Relaxed structures: P-3m1 TiTe2(0001) on R-3 NaBiO3(0001)

7 cells of TiTe2(0001) on 3 of NaBiO3(0001), with [1-540] along [10-10]; the film is strained by −3.4% and −3.4% in the plane and +4.1% along its normal. The learned potential PET-MAD placed the film on the substrate, for up to three pairs of terminations. DFT then relaxed up to 6 Å on each side of the interface, with the rest of the substrate held and the rest of the film rigid, and the same atoms of each slab alone.

The interface (24 Bi, 24 Na, 72 O, 28 Te and 14 Ti atoms), relaxed in r2SCAN+rVV10:
162
Lattice="0 9.6631 0 -8.3685 -4.8316 0 0 0 46.08" pbc="T T F"
Na -5.58 -0.002 6.827
Na -2.791 4.829 6.827
Na -0.001 9.661 6.827
O -7.279 -3.023 7.556
O -4.554 -1.851 7.555
O -7.692 0.036 7.555
O -2.113 0.036 7.555
O -4.49 1.809 7.556
O -7.344 2.981 7.555
O -1.765 2.981 7.555
O -4.902 4.868 7.555
O -1.7 6.64 7.556
Bi -5.578 3.22 8.65
Bi 0.001 3.22 8.65
Bi -2.789 8.052 8.65
Bi -8.367 1.61 8.82
Bi -2.788 1.61 8.82
Bi -5.578 6.442 8.82
O -6.678 -1.796 9.926
O -3.473 -0.055 9.927
O -6.584 1.847 9.925
O -1.004 1.847 9.925
O -3.888 3.036 9.926
O -6.263 4.776 9.927
O -0.684 4.776 9.927
O -3.794 6.679 9.925
O -1.099 7.868 9.926
Na -5.58 -0.001 10.944
Na -0.001 -0.001 10.944
Na -2.791 4.83 10.944
Na -2.789 -1.611 11.815
Na -5.579 3.221 11.815
Na 0 3.221 11.815
O -7.396 -3.474 12.808
O -4.889 -1.521 12.808
O -7.241 0.163 12.808
O -1.662 0.163 12.808
O -4.606 1.358 12.808
O -7.679 3.31 12.808
O -2.1 3.311 12.808
O -4.452 4.995 12.808
O -1.817 6.189 12.808
Bi -5.579 -3.221 13.818
Bi -2.789 1.61 13.818
Bi 0 6.442 13.818
Bi -5.579 0 14.169
Bi 0 0 14.169
Bi -2.789 4.832 14.169
O -6.269 -1.7 15.18
O -3.762 0.253 15.18
O -6.707 1.447 15.18
O -1.127 1.447 15.18
O -3.479 3.132 15.18
O -6.552 5.084 15.18
O -0.973 5.084 15.18
O -3.917 6.279 15.18
O -0.69 7.963 15.18
Na -2.789 -1.611 16.172
Na -5.579 3.221 16.172
Na 0 3.221 16.172
Na -5.579 -3.221 17.026
Na -2.789 1.61 17.026
Na 0 6.442 17.026
O -7.679 -3.132 18.018
O -4.452 -1.447 18.018
O -7.396 -0.253 18.018
O -1.817 -0.253 18.018
O -4.889 1.7 18.018
O -7.241 3.384 18.018
O -1.662 3.385 18.018
O -4.606 4.579 18.018
O -2.1 6.532 18.018
Bi -5.579 0 19.029
Bi 0 0 19.029
Bi -2.789 4.832 19.029
Bi -2.789 -1.611 19.379
Bi -5.579 3.221 19.379
Bi 0 3.221 19.379
O -6.552 -1.358 20.39
O -3.917 -0.163 20.39
O -6.269 1.521 20.39
O -0.69 1.521 20.39
O -3.762 3.474 20.39
O -6.707 4.668 20.39
O -1.127 4.668 20.39
O -3.479 6.353 20.39
O -0.973 8.306 20.39
Na -5.577 -3.219 21.368
Na -8.366 1.607 21.368
Na -2.792 1.61 21.368
Na -5.576 -0.003 22.246
Na -8.366 4.828 22.248
Na -2.787 4.829 22.226
O -7.266 -3.04 23.248
O -2.101 0.049 23.248
O -7.359 2.979 23.249
O -4.572 -1.849 23.252
O -7.676 0.048 23.251
O -4.48 1.788 23.252
O -1.799 3.008 23.279
O -4.855 4.882 23.279
O -1.704 6.592 23.279
Bi -8.363 -1.616 24.352
Bi -5.577 3.216 24.352
Bi -2.786 8.05 24.352
Bi -5.579 -3.216 24.538
Bi -8.355 1.605 24.538
Bi -2.792 1.598 24.538
O -6.679 -1.822 25.628
O -3.449 -0.051 25.628
O -1.022 1.841 25.611
O -6.597 1.859 25.628
O -3.904 2.977 25.639
O -6.253 4.793 25.612
O -0.624 4.783 25.639
O -3.829 6.721 25.64
O -1.082 7.846 25.612
Na -2.785 4.828 26.025
Na -5.575 -0.005 26.332
Na -8.366 4.825 26.345
Te -5.195 -2.108 28.978
Te -7.593 0.673 28.98
Te -3.983 1.36 28.98
Te -0.406 2.068 28.981
Te -6.368 4.1 28.981
Te -2.8 4.805 29.045
Te -1.625 8.25 28.98
Ti -3.607 -0.724 30.749
Ti -0.014 9.634 30.736
Ti -7.186 -1.403 30.752
Ti -5.986 2.036 30.751
Ti -2.4 2.711 30.761
Ti -4.815 5.498 30.76
Ti -1.195 6.198 30.76
Te -6.802 -3.478 32.502
Te -5.594 -0.03 32.504
Te -2.004 0.649 32.501
Te -7.978 2.742 32.501
Te -4.399 3.421 32.501
Te -0.811 4.115 32.501
Te -3.205 6.874 32.501
Te -5.202 -2.134 35.821
Te -7.593 0.627 35.821
Te -4.007 1.317 35.821
Te -0.42 2.007 35.821
Te -6.398 4.078 35.821
Te -2.811 4.768 35.821
Te -1.616 8.22 35.821
Ti -7.192 -1.454 37.585
Ti -3.606 -0.764 37.585
Ti -5.997 1.997 37.585
Ti -2.41 2.687 37.585
Ti -4.801 5.448 37.585
Ti -1.215 6.138 37.585
Ti -0.019 9.59 37.585
Te -6.797 -3.517 39.356
Te -5.602 -0.066 39.356
Te -2.015 0.624 39.356
Te -7.993 2.695 39.356
Te -4.406 3.385 39.356
Te -0.82 4.075 39.356
Te -3.211 6.836 39.356

The strained slab of P-3m1 TiTe2(0001) alone (28 Te and 14 Ti atoms), relaxed in r2SCAN+rVV10:
42
Lattice="0 9.6631 0 -8.3685 -4.8316 0 0 0 24" pbc="T T F"
Te -5.186 -2.094 6.821
Te -7.577 0.667 6.821
Te -3.991 1.357 6.821
Te -0.404 2.048 6.821
Te -6.382 4.118 6.821
Te -2.795 4.809 6.821
Te -1.6 8.26 6.821
Ti -7.18 -1.407 8.589
Ti -3.594 -0.717 8.588
Ti -5.985 2.044 8.588
Ti -2.398 2.734 8.588
Ti -4.79 5.494 8.589
Ti -1.204 6.186 8.589
Ti -0.008 9.637 8.588
Te -6.785 -3.476 10.336
Te -5.589 -0.025 10.336
Te -2.003 0.665 10.336
Te -7.98 2.736 10.336
Te -4.394 3.426 10.336
Te -0.807 4.117 10.336
Te -3.198 6.878 10.336
Te -5.185 -2.096 13.637
Te -7.576 0.665 13.637
Te -3.99 1.355 13.637
Te -0.403 2.045 13.637
Te -6.381 4.116 13.637
Te -2.794 4.806 13.637
Te -1.599 8.257 13.637
Ti -7.175 -1.417 15.4
Ti -3.589 -0.726 15.4
Ti -5.98 2.035 15.4
Ti -2.393 2.725 15.4
Ti -4.784 5.486 15.4
Ti -1.198 6.176 15.4
Ti -0.002 9.627 15.4
Te -6.78 -3.48 17.171
Te -5.585 -0.029 17.171
Te -1.998 0.661 17.171
Te -7.976 2.732 17.171
Te -4.389 3.422 17.171
Te -0.802 4.113 17.171
Te -3.193 6.873 17.171
